Relaxed crystal structures

PdBe3 (P63/mmc), relaxed in r2SCAN:
{"group": "P6_3/mmc", "cell": {"a": 4.85, "c": 3.814}, "sites": [["Pd", "2c", "1/3", "2/3", 0.25], ["Be", "6h", 0.8419, 0.6838, 0.25]]}

TiPdBe2 (P63/mmc), relaxed in r2SCAN:
{"group": "P6_3/mmc", "cell": {"a": 3.931, "c": 7.187}, "sites": [["Ti", "2c", "1/3", "2/3", 0.25], ["Pd", "2a", 0, 0, 0], ["Be", "4f", "1/3", "2/3", 0.5917]]}

Ru3Pd (P63/mmc), relaxed in r2SCAN:
{"group": "P6_3/mmc", "cell": {"a": 2.713, "c": 17.402}, "sites": [["Pd", "2a", 0, 0, 0], ["Ru", "2b", 0, 0, 0.25], ["Ru", "4f", "1/3", "2/3", 0.1314]]}

Tc2RuPd (P63/mmc), relaxed in r2SCAN:
{"group": "P6_3/mmc", "cell": {"a": 2.726, "c": 17.579}, "sites": [["Pd", "2a", 0, 0, 0], ["Ru", "2b", 0, 0, 0.25], ["Tc", "4f", "1/3", "2/3", 0.1301]]}

TiPdAl (P63/mmc), relaxed in r2SCAN:
{"group": "P6_3/mmc", "cell": {"a": 4.425, "c": 5.429}, "sites": [["Ti", "2a", 0, 0, 0], ["Pd", "2d", "1/3", "2/3", 0.75], ["Al", "2c", "1/3", "2/3", 0.25]]}

VRu2Pd (P63/mmc), relaxed in r2SCAN:
{"group": "P6_3/mmc", "cell": {"a": 2.758, "c": 16.954}, "sites": [["Pd", "2a", 0, 0, 0], ["V", "2b", 0, 0, 0.25], ["Ru", "4f", "1/3", "2/3", 0.1342]]}
